Relaxed point defects in ZnTiO3 (R-3)

Each is one defect in a periodic cell, named by the atoms that it adds and removes. Nearby atoms may have rearranged, and its site needn't be the most stable one. Unless it was free, the lattice is the bulk crystal's, which may come from another functional.

Fe in place of one Zn atom (FeO114Ti38Zn37, charge +1, atomic moments summing to 4.8 μB), relaxed in r2SCAN:
190
Lattice="7.6066 10.2472 4.6247 12.6776 -1.4639 -4.6247 -5.0711 11.7111 -4.6247" pbc="T T T"
O 8.432 8.708 -8.136
O 5.863 10.301 -8.135
O 8.528 11.73 -8.134
Fe 7.608 10.243 -7.256
Zn 7.598 7.293 -6.55
Zn 5.054 11.731 -6.549
Zn 10.168 11.716 -6.55
O 6.764 8.973 -5.769
O 9.132 10.153 -5.77
O 6.926 11.613 -5.768
O 9.289 4.554 -5.725
O 6.622 5.758 -5.725
O 11.694 5.763 -5.725
O 4.375 7.25 -5.732
O 9.435 7.249 -5.734
O 1.681 8.949 -5.725
O 11.819 8.946 -5.731
O 4.097 10.162 -5.734
O 1.836 11.636 -5.725
O 11.986 11.637 -5.725
O 4.213 13.344 -5.725
O 9.289 13.329 -5.733
O 6.628 14.545 -5.733
O 11.696 14.549 -5.726
O 9.446 16.028 -5.725
Ti 7.608 4.384 -4.902
Ti 12.68 4.394 -4.905
Ti 0.003 8.78 -4.905
Ti 5.06 8.783 -4.913
Ti 10.148 8.772 -4.912
Ti 2.529 13.177 -4.903
Ti 7.612 13.185 -4.912
Ti 12.683 13.178 -4.903
Ti 10.139 17.566 -4.905
Ti 12.667 1.469 -4.352
Ti -2.521 10.253 -4.353
Ti 12.679 19.016 -4.353
Ti 10.138 5.848 -4.346
Ti 5.072 5.853 -4.343
Ti 7.607 10.247 -4.321
Ti 12.68 10.248 -4.343
Ti 2.533 10.254 -4.347
Ti 5.069 14.639 -4.343
Ti 10.151 14.638 -4.347
O 8.61 0.075 -3.526
O 10.992 1.296 -3.525
O 8.306 2.996 -3.525
O 13.373 2.987 -3.524
O 6.055 4.48 -3.524
O 11.122 4.478 -3.526
O 3.391 5.696 -3.528
O 8.459 5.691 -3.527
O 13.527 5.687 -3.528
O 0.699 7.399 -3.528
O 5.782 7.405 -3.545
O 10.839 7.399 -3.542
O -1.562 8.882 -3.522
O 3.526 8.871 -3.542
O 8.587 8.87 -3.537
O 13.657 8.871 -3.528
O 0.855 10.086 -3.526
O 5.925 10.087 -3.536
O 10.981 10.087 -3.545
O -1.834 11.789 -3.526
O 3.235 11.787 -3.526
O 8.31 11.783 -3.536
O 13.378 11.785 -3.525
O 6.059 13.249 -3.544
O 0.979 13.267 -3.525
O 11.127 13.263 -3.526
O -1.703 14.464 -3.526
O 3.389 14.476 -3.524
O 8.456 14.47 -3.542
O 13.538 14.476 -3.526
O 5.773 16.174 -3.527
O 10.845 16.175 -3.526
O 15.915 16.2 -3.526
O 8.595 17.654 -3.527
O 13.665 17.653 -3.525
O 11.01 18.87 -3.524
Zn 5.071 2.928 -2.694
Zn 10.137 2.927 -2.687
Zn 15.21 2.929 -2.69
Zn -2.532 7.32 -2.689
Zn 2.536 7.321 -2.692
Zn 7.607 7.314 -2.685
Zn 12.677 7.318 -2.692
Zn 0.005 11.715 -2.687
Zn 5.067 11.713 -2.684
Zn 10.148 11.713 -2.684
Zn 15.214 11.71 -2.694
Zn 2.536 16.103 -2.694
Zn 7.609 16.101 -2.692
Zn 12.681 16.095 -2.687
Zn 10.143 20.49 -2.69
Zn 5.073 -0.004 -1.944
Zn 2.529 4.385 -1.935
Zn 7.603 4.39 -1.931
Zn 12.68 4.396 -1.935
Zn 0.003 8.779 -1.934
Zn 5.072 8.782 -1.934
Zn 10.143 8.785 -1.935
Zn 15.222 8.78 -1.935
Zn 2.536 13.178 -1.932
Zn 7.606 13.175 -1.934
Zn 12.682 13.172 -1.932
Zn 17.752 13.178 -1.944
Zn -0.004 17.567 -1.944
Zn 5.07 17.576 -1.935
Zn 10.138 17.566 -1.935
O 4.212 1.619 -1.103
O 1.548 2.83 -1.077
O 6.613 2.839 -1.095
O -0.702 4.306 -1.09
O 4.364 4.311 -1.095
O 9.442 4.315 -1.097
O 1.679 6.014 -1.1
O 6.751 6.017 -1.101
O 11.826 6.02 -1.101
O 16.906 6.02 -1.089
O 4.086 7.23 -1.104
O 9.16 7.23 -1.102
O 14.236 7.229 -1.1
O 1.837 8.707 -1.101
O 6.908 8.708 -1.103
O 11.979 8.706 -1.104
O 17.059 8.708 -1.077
O 4.218 10.41 -1.102
O 9.289 10.411 -1.103
O 14.369 10.406 -1.095
O 1.552 11.624 -1.098
O 6.624 11.621 -1.103
O 11.698 11.62 -1.101
O 16.776 11.619 -1.103
O 4.372 13.103 -1.101
O 9.443 13.1 -1.102
O 14.519 13.09 -1.095
O 1.689 14.81 -1.094
O 6.756 14.803 -1.104
O 11.828 14.802 -1.097
O 4.088 16.022 -1.096
O 9.159 16.013 -1.101
O 1.833 17.501 -1.104
O 6.906 17.496 -1.1
O 4.213 19.201 -1.077
O 6.617 20.412 -1.089
Ti 2.549 1.456 -0.285
Ti 5.067 5.856 -0.285
Ti 10.142 5.856 -0.282
Ti 2.537 10.247 -0.282
Ti 7.607 10.247 -0.281
Ti 12.679 10.243 -0.285
Ti 17.748 10.261 -0.285
Ti 5.075 14.641 -0.285
Ti 10.142 14.638 -0.282
Ti 2.524 19.021 -0.285
Ti 5.065 2.932 0.286
Ti 2.536 7.319 0.279
Ti 7.605 7.32 0.28
Ti 12.678 7.319 0.279
Ti 5.073 11.712 0.28
Ti 10.143 11.709 0.28
Ti 15.213 11.702 0.285
Ti 2.544 16.105 0.285
Ti 7.607 16.102 0.279
O 5.766 4.464 1.101
O 3.515 5.942 1.099
O 8.591 5.946 1.101
O 5.921 7.153 1.096
O 10.996 7.157 1.101
O 3.235 8.856 1.101
O 8.305 8.857 1.099
O 13.381 8.855 1.099
O 6.054 10.337 1.1
O 11.129 10.334 1.097
O 3.39 11.545 1.101
O 8.461 11.547 1.099
O 13.535 11.545 1.101
O 10.84 13.25 1.101
O 5.771 13.253 1.096
O 3.52 14.732 1.102
O 8.59 14.728 1.102
O 5.926 15.942 1.099
Zn 5.072 8.782 1.926
Zn 10.142 8.784 1.926
Zn 7.607 13.175 1.926
Zn 7.606 10.248 2.689
O 6.622 8.69 3.521
O 9.446 10.171 3.52
O 6.753 11.877 3.521

Fe in place of one Zn atom (FeO48Ti16Zn15, charge +3, atomic moments summing to 2.9 μB), loosely relaxed in HSE06:
80
Lattice="-5.0711 -8.7833 0 -10.1421 0 0 -5.0711 -2.9278 -9.2494" pbc="T T T"
Ti -15.214 -8.783 -8.951
Ti -10.183 -8.772 -8.986
Ti -12.638 -4.364 -8.99
Ti -7.603 -4.444 -8.992
O -14.193 -10.144 -8.17
O -16.903 -8.984 -8.167
O -11.844 -8.953 -8.169
O -14.542 -7.218 -8.17
O -6.611 -5.781 -8.168
O -11.973 -2.837 -8.17
O -9.322 -10.355 -8.055
O -9.473 -7.276 -8.147
O -11.705 -5.729 -8.145
O -9.249 -4.565 -8.144
O -14.451 -4.313 -8.056
O -6.643 -2.901 -8.052
Zn -12.685 -7.303 -7.324
Zn -7.62 -7.334 -7.325
Zn -10.123 -2.929 -7.327
Fe -5.073 -2.93 -7.15
Zn -17.694 -10.239 -6.539
Zn -12.71 -10.2 -6.539
Zn -15.234 -5.906 -6.544
Zn -10.141 -5.853 -6.539
O -10.801 -10.409 -5.822
O -5.868 -4.153 -5.821
O -13.754 -3.008 -5.825
O -15.882 -10.321 -5.716
O -13.543 -8.592 -5.715
O -8.461 -8.621 -5.739
O -16.211 -7.431 -5.717
O -11.113 -7.435 -5.731
O -13.379 -5.926 -5.742
O -8.286 -5.904 -5.728
O -11.025 -4.223 -5.73
O -8.585 -3.014 -5.745
Ti -15.214 -8.781 -4.88
Ti -10.099 -8.735 -4.909
Ti -12.663 -4.449 -4.914
Ti -7.665 -4.372 -4.913
Ti -7.566 -7.303 -4.353
Ti -10.174 -2.906 -4.353
Ti -12.682 -7.359 -4.35
Ti -5.069 -2.927 -4.272
O -11.68 -8.719 -3.574
O -9.284 -7.5 -3.571
O -11.997 -5.775 -3.572
O -6.895 -5.754 -3.576
O -9.146 -4.289 -3.57
O -11.852 -3.091 -3.577
O -6.62 -8.667 -3.524
O -14.338 -7.498 -3.524
O -4.091 -4.302 -3.532
O -6.75 -3.083 -3.534
O -9.469 -1.399 -3.527
O -4.369 -1.393 -3.532
Zn -10.142 -5.854 -2.747
Zn -5.081 -5.884 -2.704
Zn -2.503 -1.458 -2.709
Zn -7.631 -1.44 -2.707
Zn -15.214 -8.781 -1.887
Zn -10.098 -8.805 -1.928
Zn -12.719 -4.416 -1.931
Zn -7.605 -4.338 -1.934
O -13.347 -8.864 -1.1
O -10.98 -7.154 -1.116
O -5.932 -7.126 -1.099
O -8.597 -5.927 -1.122
O -10.849 -4.477 -1.118
O -5.768 -4.469 -1.053
O -3.387 -2.763 -1.05
O -11.147 -1.575 -1.106
O -6.057 -1.551 -1.052
O -8.265 -8.842 -0.999
O -13.668 -5.984 -1.005
O -8.491 -2.736 -1.006
Ti -12.607 -7.347 -0.312
Ti -7.621 -7.236 -0.315
Ti -10.203 -2.972 -0.315
Ti -5.076 -2.93 -0.236

Fe in place of one Zn atom (FeO48Ti16Zn15, charge +2, atomic moments summing to 3.9 μB), loosely relaxed in HSE06:
80
Lattice="-5.0711 -8.7833 0 -10.1421 0 0 -5.0711 -2.9278 -9.2494" pbc="T T T"
Ti -15.208 -8.784 -8.957
Ti -10.134 -8.779 -8.972
Ti -7.6 -4.415 -8.98
Ti -12.628 -4.35 -8.988
O -14.182 -10.142 -8.16
O -11.817 -8.953 -8.167
O -16.881 -8.949 -8.167
O -14.529 -7.217 -8.166
O -9.456 -7.244 -8.155
O -6.608 -5.765 -8.159
O -11.7 -5.725 -8.151
O -11.968 -2.835 -8.16
O -9.19 -10.197 -8.143
O -9.245 -4.552 -8.145
O -14.433 -4.352 -8.092
O -6.656 -2.905 -8.082
Zn -12.677 -7.311 -7.335
Zn -7.616 -7.322 -7.317
Zn -10.12 -2.925 -7.321
Fe -5.037 -2.934 -7.181
Zn -17.711 -10.231 -6.564
Zn -12.709 -10.222 -6.539
Zn -15.248 -5.899 -6.527
Zn -10.149 -5.864 -6.548
O -10.802 -10.409 -5.827
O -13.756 -3.037 -5.846
O -15.899 -10.327 -5.72
O -13.549 -8.606 -5.718
O -8.47 -8.632 -5.724
O -11.122 -7.451 -5.733
O -16.224 -7.441 -5.704
O -13.384 -5.932 -5.748
O -8.309 -5.932 -5.715
O -11.024 -4.229 -5.73
O -5.931 -4.235 -5.7
O -8.594 -3.026 -5.725
Ti -15.221 -8.796 -4.887
Ti -10.116 -8.772 -4.91
Ti -12.664 -4.452 -4.918
Ti -7.65 -4.405 -4.907
Ti -12.687 -7.358 -4.358
Ti -7.594 -7.316 -4.338
Ti -5.108 -2.953 -4.289
Ti -10.16 -2.924 -4.348
O -11.694 -8.72 -3.571
O -9.303 -7.521 -3.55
O -11.993 -5.785 -3.583
O -11.862 -3.095 -3.583
O -6.628 -8.681 -3.521
O -14.351 -7.496 -3.536
O -6.929 -5.782 -3.533
O -9.17 -4.294 -3.539
O -4.09 -4.299 -3.546
O -6.771 -3.086 -3.513
O -9.473 -1.404 -3.527
O -4.387 -1.411 -3.549
Zn -10.15 -5.865 -2.724
Zn -5.082 -5.872 -2.701
Zn -2.53 -1.465 -2.706
Zn -7.634 -1.441 -2.693
Zn -15.22 -8.786 -1.901
Zn -10.109 -8.782 -1.915
Zn -12.699 -4.386 -1.946
Zn -7.61 -4.344 -1.922
O -13.355 -8.842 -1.1
O -10.983 -7.135 -1.096
O -5.913 -7.125 -1.099
O -13.655 -5.945 -1.073
O -8.578 -5.934 -1.105
O -10.84 -4.461 -1.113
O -5.757 -4.444 -1.082
O -3.38 -2.744 -1.068
O -11.139 -1.577 -1.101
O -6.051 -1.537 -1.057
O -8.263 -8.833 -1.014
O -8.479 -2.725 -1.019
Ti -12.659 -7.311 -0.295
Ti -7.594 -7.245 -0.299
Ti -10.182 -2.963 -0.299
Ti -5.068 -2.934 -0.256

Fe in place of one Zn atom (FeO48Ti16Zn15, charge +1, atomic moments summing to 4.9 μB), loosely relaxed in HSE06:
80
Lattice="-5.0711 -8.7833 0 -10.1421 0 0 -5.0711 -2.9278 -9.2494" pbc="T T T"
Ti -15.211 -8.786 -8.96
Ti -10.152 -8.782 -8.973
Ti -12.664 -4.388 -8.974
Ti -7.603 -4.407 -8.973
O -14.214 -10.151 -8.159
O -16.895 -8.965 -8.161
O -11.822 -8.956 -8.158
O -9.458 -7.261 -8.157
O -14.53 -7.238 -8.163
O -6.617 -5.762 -8.157
O -11.698 -5.749 -8.153
O -9.268 -4.562 -8.156
O -11.986 -2.855 -8.161
O -9.218 -10.225 -8.138
O -14.387 -4.469 -8.141
O -6.819 -2.875 -8.142
Zn -12.68 -7.316 -7.32
Zn -7.611 -7.324 -7.321
Zn -10.136 -2.93 -7.321
Fe -5.07 -2.932 -7.254
Zn -10.141 -5.851 -6.551
Zn -17.721 -10.238 -6.541
Zn -12.693 -10.222 -6.54
Zn -15.222 -5.879 -6.541
O -10.809 -10.342 -5.757
O -5.92 -4.189 -5.758
O -13.695 -3.028 -5.76
O -15.892 -10.317 -5.711
O -13.542 -8.6 -5.712
O -8.467 -8.617 -5.72
O -16.206 -7.423 -5.714
O -11.124 -7.42 -5.723
O -13.373 -5.921 -5.72
O -8.292 -5.918 -5.72
O -11.009 -4.219 -5.721
O -8.587 -3.019 -5.725
Ti -15.214 -8.779 -4.894
Ti -10.137 -8.767 -4.913
Ti -12.674 -4.4 -4.915
Ti -7.623 -4.385 -4.915
Ti -12.679 -7.327 -4.343
Ti -7.599 -7.316 -4.343
Ti -10.149 -2.924 -4.345
Ti -5.071 -2.925 -4.309
O -6.913 -5.772 -3.551
O -11.828 -3.094 -3.551
O -11.689 -8.694 -3.549
O -6.623 -8.678 -3.53
O -14.348 -7.487 -3.531
O -9.286 -7.491 -3.547
O -11.992 -5.777 -3.546
O -9.153 -4.292 -3.545
O -4.088 -4.293 -3.535
O -6.747 -3.091 -3.535
O -9.458 -1.395 -3.533
O -4.379 -1.391 -3.534
Zn -10.142 -5.853 -2.709
Zn -5.077 -5.862 -2.697
Zn -7.615 -1.455 -2.698
Zn -2.526 -1.463 -2.696
Zn -15.212 -8.782 -1.918
Zn -10.128 -8.787 -1.93
Zn -12.687 -4.401 -1.929
Zn -7.606 -4.378 -1.93
O -13.357 -8.857 -1.098
O -8.288 -8.852 -1.061
O -11 -7.153 -1.092
O -5.932 -7.142 -1.096
O -13.663 -5.962 -1.063
O -8.589 -5.951 -1.095
O -10.832 -4.464 -1.093
O -5.761 -4.465 -1.08
O -8.472 -2.755 -1.063
O -3.393 -2.762 -1.079
O -11.133 -1.569 -1.1
O -6.055 -1.559 -1.078
Ti -12.659 -7.329 -0.287
Ti -7.607 -7.296 -0.287
Ti -10.158 -2.936 -0.288
Ti -5.07 -2.929 -0.271

Fe in place of one Zn atom (FeO48Ti16Zn15, atomic moments summing to 3.9 μB), relaxed in HSE06:
80
Lattice="-5.0711 -8.7833 0 -10.1421 0 0 -5.0711 -2.9278 -9.2494" pbc="T T T"
Ti -15.213 -8.786 -8.966
Ti -10.147 -8.78 -8.972
Ti -12.691 -4.401 -8.966
Ti -7.609 -4.39 -8.974
O -14.234 -10.152 -8.156
O -9.171 -10.143 -8.153
O -16.892 -8.956 -8.154
O -11.823 -8.957 -8.159
O -14.524 -7.257 -8.156
O -9.457 -7.248 -8.162
O -11.696 -5.759 -8.159
O -6.623 -5.762 -8.164
O -14.356 -4.583 -8.164
O -9.289 -4.564 -8.165
O -11.997 -2.858 -8.157
O -6.939 -2.862 -8.185
Zn -12.673 -7.319 -7.322
Zn -7.613 -7.316 -7.328
Zn -10.148 -2.936 -7.327
Fe -5.06 -2.904 -7.252
Zn -17.726 -10.234 -6.551
Zn -12.688 -10.238 -6.559
Zn -15.209 -5.872 -6.558
Zn -10.137 -5.852 -6.558
O -15.891 -10.317 -5.71
O -10.841 -10.304 -5.706
O -13.535 -8.607 -5.71
O -8.466 -8.611 -5.716
O -16.195 -7.419 -5.714
O -11.125 -7.41 -5.716
O -13.366 -5.921 -5.711
O -8.289 -5.921 -5.719
O -10.994 -4.222 -5.714
O -5.917 -4.211 -5.732
O -13.64 -3.013 -5.699
O -8.582 -3.025 -5.72
Ti -15.209 -8.779 -4.898
Ti -10.142 -8.771 -4.904
Ti -12.668 -4.391 -4.901
Ti -7.6 -4.385 -4.911
Ti -12.675 -7.317 -4.34
Ti -7.601 -7.318 -4.345
Ti -10.136 -2.927 -4.342
Ti -5.061 -2.922 -4.332
O -11.692 -8.681 -3.53
O -6.621 -8.684 -3.535
O -14.35 -7.485 -3.532
O -9.28 -7.481 -3.54
O -11.984 -5.782 -3.53
O -6.911 -5.782 -3.542
O -9.146 -4.293 -3.537
O -4.084 -4.292 -3.532
O -11.807 -3.096 -3.533
O -6.739 -3.095 -3.541
O -9.446 -1.392 -3.534
O -4.378 -1.388 -3.534
Zn -10.138 -5.852 -2.694
Zn -5.073 -5.853 -2.694
Zn -7.603 -1.465 -2.693
Zn -2.532 -1.467 -2.694
Zn -15.213 -8.781 -1.921
Zn -10.148 -8.782 -1.929
Zn -12.678 -4.396 -1.923
Zn -7.61 -4.395 -1.928
O -13.373 -8.856 -1.085
O -8.305 -8.857 -1.102
O -11.009 -7.155 -1.086
O -5.938 -7.15 -1.094
O -13.665 -5.956 -1.087
O -8.599 -5.957 -1.093
O -10.833 -4.469 -1.089
O -5.766 -4.462 -1.094
O -8.469 -2.762 -1.093
O -3.403 -2.763 -1.098
O -11.13 -1.565 -1.099
O -6.06 -1.563 -1.098
Ti -12.678 -7.322 -0.278
Ti -7.612 -7.327 -0.286
Ti -10.148 -2.927 -0.284
Ti -5.076 -2.922 -0.288

Fe in place of one Zn atom (FeO48Ti16Zn15, charge -1, atomic moments summing to 3 μB), loosely relaxed in HSE06:
80
Lattice="-5.0711 -8.7833 0 -10.1421 0 0 -5.0711 -2.9278 -9.2494" pbc="T T T"
Ti -15.211 -8.783 -8.972
Ti -10.133 -8.784 -8.975
Ti -12.691 -4.396 -8.965
Ti -7.604 -4.386 -8.969
O -14.232 -10.151 -8.157
O -9.163 -10.144 -8.164
O -16.887 -8.951 -8.157
O -11.816 -8.946 -8.166
O -14.518 -7.261 -8.155
O -9.458 -7.246 -8.16
O -11.693 -5.753 -8.157
O -6.631 -5.765 -8.165
O -14.356 -4.588 -8.163
O -9.28 -4.558 -8.16
O -11.985 -2.858 -8.162
O -6.903 -2.853 -8.174
Zn -12.661 -7.316 -7.31
Zn -7.622 -7.313 -7.313
Zn -10.148 -2.941 -7.311
Fe -5.077 -2.918 -7.194
Zn -17.728 -10.229 -6.561
Zn -12.706 -10.236 -6.559
Zn -15.208 -5.888 -6.562
Zn -10.145 -5.849 -6.526
O -15.899 -10.312 -5.719
O -10.869 -10.263 -5.73
O -13.543 -8.61 -5.717
O -8.464 -8.611 -5.724
O -16.195 -7.426 -5.72
O -11.132 -7.405 -5.703
O -13.367 -5.927 -5.721
O -8.301 -5.935 -5.707
O -5.94 -4.273 -5.725
O -10.999 -4.219 -5.701
O -13.63 -3.019 -5.74
O -8.592 -3.029 -5.732
Ti -15.212 -8.783 -4.896
Ti -10.132 -8.799 -4.889
Ti -12.714 -4.39 -4.882
Ti -7.593 -4.376 -4.896
Ti -10.147 -2.94 -4.352
Ti -5.075 -2.913 -4.376
Ti -12.664 -7.32 -4.345
Ti -7.609 -7.312 -4.348
O -11.702 -8.689 -3.529
O -6.616 -8.68 -3.533
O -14.35 -7.49 -3.535
O -9.272 -7.454 -3.538
O -11.961 -5.806 -3.536
O -6.904 -5.793 -3.538
O -9.182 -4.303 -3.54
O -4.003 -4.337 -3.504
O -11.813 -3.082 -3.538
O -6.819 -3.133 -3.532
O -9.453 -1.393 -3.539
O -4.359 -1.307 -3.519
Zn -10.14 -5.853 -2.691
Zn -5.053 -5.839 -2.714
Zn -7.605 -1.485 -2.71
Zn -2.545 -1.456 -2.707
Zn -15.212 -8.778 -1.941
Zn -10.133 -8.795 -1.943
Zn -12.69 -4.387 -1.941
Zn -7.599 -4.381 -1.948
O -13.376 -8.855 -1.087
O -8.293 -8.843 -1.083
O -10.998 -7.164 -1.086
O -5.929 -7.146 -1.095
O -13.655 -5.96 -1.083
O -8.586 -5.944 -1.092
O -10.844 -4.468 -1.086
O -5.754 -4.456 -1.097
O -8.475 -2.762 -1.089
O -3.401 -2.748 -1.091
O -11.124 -1.56 -1.095
O -6.063 -1.568 -1.096
Ti -12.677 -7.327 -0.279
Ti -7.6 -7.311 -0.28
Ti -10.149 -2.923 -0.278
Ti -5.072 -2.923 -0.285

Cr in place of one Zn atom (CrO48Ti16Zn15, charge +4), loosely relaxed in r2SCAN:
80
Lattice="-5.0711 -8.7833 0 -10.1421 0 0 -5.0711 -2.9278 -9.2494" pbc="T T T"
Ti -10.234 -8.708 -9.074
Ti -7.622 -4.51 -9.071
Ti -12.566 -4.351 -9.072
Ti -15.213 -8.785 -8.941
O -14.193 -10.163 -8.165
O -16.919 -8.978 -8.167
O -14.531 -7.207 -8.169
O -11.857 -8.979 -8.144
O -9.467 -7.27 -8.142
O -6.581 -5.777 -8.141
O -11.703 -5.733 -8.14
O -9.254 -4.56 -8.141
O -11.993 -2.81 -8.144
O -9.398 -10.408 -8.025
O -14.454 -4.22 -8.018
O -6.57 -2.939 -8.012
Zn -12.686 -7.295 -7.309
Zn -7.625 -7.339 -7.31
Zn -10.12 -2.933 -7.307
Cr -5.066 -2.924 -7.258
Zn -17.662 -10.263 -6.484
Zn -12.707 -10.164 -6.486
Zn -15.266 -5.921 -6.486
Zn -10.144 -5.855 -6.495
O -10.801 -10.398 -5.798
O -8.461 -8.659 -5.766
O -13.408 -5.91 -5.764
O -5.88 -4.163 -5.791
O -13.746 -3.013 -5.8
O -8.556 -2.997 -5.766
O -15.86 -10.332 -5.724
O -13.546 -8.57 -5.725
O -16.233 -7.445 -5.728
O -11.128 -7.425 -5.741
O -8.292 -5.924 -5.736
O -11.008 -4.218 -5.737
Ti -15.214 -8.78 -4.874
Ti -10.115 -8.765 -4.934
Ti -12.678 -4.422 -4.933
Ti -7.633 -4.374 -4.935
Ti -12.672 -7.348 -4.345
Ti -7.584 -7.305 -4.346
Ti -10.163 -2.919 -4.344
Ti -5.071 -2.932 -4.27
O -11.688 -8.723 -3.552
O -9.295 -7.501 -3.561
O -11.99 -5.769 -3.561
O -6.891 -5.762 -3.553
O -9.141 -4.297 -3.556
O -11.851 -3.083 -3.556
O -6.618 -8.675 -3.509
O -14.346 -7.496 -3.514
O -4.089 -4.315 -3.508
O -6.762 -3.08 -3.511
O -9.465 -1.393 -3.511
O -4.362 -1.387 -3.512
Zn -10.139 -5.854 -2.771
Zn -5.077 -5.896 -2.752
Zn -2.501 -1.45 -2.752
Zn -7.641 -1.44 -2.751
Zn -10.075 -8.787 -1.982
Zn -12.715 -4.444 -1.98
Zn -7.63 -4.327 -1.982
Zn -15.212 -8.778 -1.915
O -13.379 -8.853 -1.071
O -10.962 -7.159 -1.133
O -5.927 -7.161 -1.07
O -8.601 -5.907 -1.135
O -10.86 -4.488 -1.135
O -3.372 -2.802 -1.051
O -11.12 -1.546 -1.072
O -6.028 -1.515 -1.051
O -8.267 -8.859 -1.003
O -13.683 -5.973 -1.009
O -5.809 -4.458 -1.048
O -8.475 -2.727 -1.008
Ti -12.577 -7.318 -0.316
Ti -7.659 -7.224 -0.318
Ti -10.194 -3.011 -0.318
Ti -5.069 -2.922 -0.171

Cr in place of one Zn atom (CrO48Ti16Zn15, charge +2, atomic moments summing to 1.8 μB), loosely relaxed in r2SCAN:
80
Lattice="-5.0711 -8.7833 0 -10.1421 0 0 -5.0711 -2.9278 -9.2494" pbc="T T T"
Ti -15.221 -8.781 -8.961
Ti -10.172 -8.777 -8.985
Ti -7.598 -4.452 -8.991
Ti -12.681 -4.38 -8.963
O -14.199 -10.167 -8.159
O -16.914 -8.984 -8.155
O -11.842 -8.955 -8.152
O -14.519 -7.236 -8.157
O -6.623 -5.799 -8.153
O -9.293 -10.35 -8.116
O -9.458 -7.277 -8.142
O -11.698 -5.755 -8.146
O -9.263 -4.563 -8.147
O -14.421 -4.429 -8.141
O -6.684 -2.915 -8.104
O -11.971 -2.848 -8.148
Zn -12.674 -7.309 -7.312
Zn -7.618 -7.343 -7.316
Zn -10.123 -2.937 -7.322
Cr -5.088 -2.907 -7.189
Zn -15.219 -5.888 -6.561
Zn -10.131 -5.854 -6.555
Zn -17.693 -10.258 -6.534
Zn -12.703 -10.203 -6.542
O -10.806 -10.361 -5.812
O -5.887 -4.167 -5.82
O -13.735 -3.033 -5.821
O -8.572 -3.011 -5.754
O -15.881 -10.328 -5.723
O -13.532 -8.599 -5.718
O -8.448 -8.642 -5.748
O -16.2 -7.419 -5.725
O -11.115 -7.414 -5.738
O -13.382 -5.934 -5.737
O -8.29 -5.924 -5.733
O -11.004 -4.231 -5.737
Ti -15.209 -8.78 -4.884
Ti -10.118 -8.756 -4.921
Ti -12.667 -4.422 -4.92
Ti -7.627 -4.382 -4.924
Ti -12.674 -7.343 -4.343
Ti -7.58 -7.314 -4.349
Ti -10.152 -2.921 -4.349
Ti -5.065 -2.93 -4.294
O -11.678 -8.723 -3.559
O -9.286 -7.495 -3.556
O -6.884 -5.765 -3.555
O -9.142 -4.309 -3.558
O -11.845 -3.091 -3.562
O -6.617 -8.689 -3.517
O -14.346 -7.492 -3.514
O -11.984 -5.773 -3.55
O -4.09 -4.311 -3.531
O -6.753 -3.087 -3.536
O -9.444 -1.4 -3.522
O -4.357 -1.393 -3.534
Zn -10.139 -5.861 -2.73
Zn -5.067 -5.878 -2.692
Zn -7.611 -1.454 -2.688
Zn -2.511 -1.469 -2.695
Zn -15.209 -8.787 -1.905
Zn -10.112 -8.801 -1.939
Zn -12.684 -4.418 -1.932
Zn -7.601 -4.372 -1.948
O -13.356 -8.875 -1.11
O -10.984 -7.168 -1.119
O -5.925 -7.155 -1.092
O -8.591 -5.939 -1.127
O -10.838 -4.483 -1.104
O -5.774 -4.482 -1.074
O -8.46 -2.767 -1.065
O -3.379 -2.783 -1.076
O -11.135 -1.574 -1.123
O -6.05 -1.552 -1.089
O -8.285 -8.86 -1.043
O -13.662 -5.969 -1.046
Ti -12.633 -7.348 -0.303
Ti -7.631 -7.275 -0.301
Ti -10.155 -2.939 -0.297
Ti -5.084 -2.92 -0.26

Cr in place of one Zn atom (CrO48Ti16Zn15, atomic moments summing to 3.6 μB), loosely relaxed in r2SCAN:
80
Lattice="-5.0711 -8.7833 0 -10.1421 0 0 -5.0711 -2.9278 -9.2494" pbc="T T T"
Ti -15.211 -8.786 -8.97
Ti -10.142 -8.794 -8.962
Ti -12.694 -4.402 -8.965
Ti -7.604 -4.377 -8.963
O -16.904 -8.953 -8.154
O -14.515 -7.24 -8.154
O -6.619 -5.779 -8.154
O -11.976 -2.846 -8.153
O -14.222 -10.162 -8.144
O -9.217 -10.235 -8.144
O -11.834 -8.943 -8.15
O -9.448 -7.257 -8.147
O -11.697 -5.764 -8.142
O -9.286 -4.554 -8.146
O -14.395 -4.482 -8.149
O -6.821 -2.857 -8.146
Zn -12.674 -7.314 -7.31
Zn -7.612 -7.318 -7.319
Zn -10.145 -2.937 -7.317
Cr -5.073 -2.928 -7.156
Zn -17.714 -10.237 -6.562
Zn -12.697 -10.225 -6.56
Zn -15.217 -5.886 -6.568
Zn -10.143 -5.853 -6.562
O -10.819 -10.356 -5.768
O -5.901 -4.19 -5.789
O -13.695 -3.012 -5.772
O -15.897 -10.321 -5.722
O -13.533 -8.615 -5.72
O -8.442 -8.631 -5.735
O -16.199 -7.414 -5.728
O -11.128 -7.401 -5.727
O -13.393 -5.933 -5.729
O -8.3 -5.923 -5.733
O -10.993 -4.226 -5.725
O -8.58 -3.01 -5.732
Ti -15.214 -8.778 -4.89
Ti -10.13 -8.766 -4.905
Ti -12.677 -4.403 -4.905
Ti -7.614 -4.383 -4.909
Ti -7.605 -7.324 -4.355
Ti -12.677 -7.325 -4.348
Ti -10.149 -2.925 -4.348
Ti -5.068 -2.914 -4.302
O -6.893 -5.77 -3.557
O -11.699 -8.706 -3.539
O -6.621 -8.691 -3.519
O -14.359 -7.479 -3.521
O -9.289 -7.477 -3.527
O -11.977 -5.777 -3.529
O -9.15 -4.305 -3.536
O -4.089 -4.308 -3.524
O -11.835 -3.079 -3.545
O -6.759 -3.09 -3.527
O -9.443 -1.393 -3.522
O -4.356 -1.376 -3.526
Zn -10.142 -5.852 -2.691
Zn -5.076 -5.861 -2.683
Zn -7.609 -1.457 -2.68
Zn -2.524 -1.463 -2.676
Zn -15.213 -8.778 -1.927
Zn -10.134 -8.785 -1.936
Zn -12.689 -4.394 -1.931
Zn -7.608 -4.383 -1.934
O -13.371 -8.859 -1.11
O -8.304 -8.855 -1.082
O -10.992 -7.159 -1.099
O -5.926 -7.145 -1.111
O -13.662 -5.95 -1.073
O -8.59 -5.94 -1.103
O -10.847 -4.466 -1.105
O -5.776 -4.468 -1.094
O -8.464 -2.766 -1.085
O -3.391 -2.768 -1.097
O -11.131 -1.552 -1.111
O -6.052 -1.549 -1.104
Ti -12.665 -7.337 -0.28
Ti -7.602 -7.308 -0.277
Ti -10.16 -2.925 -0.279
Ti -5.074 -2.924 -0.279
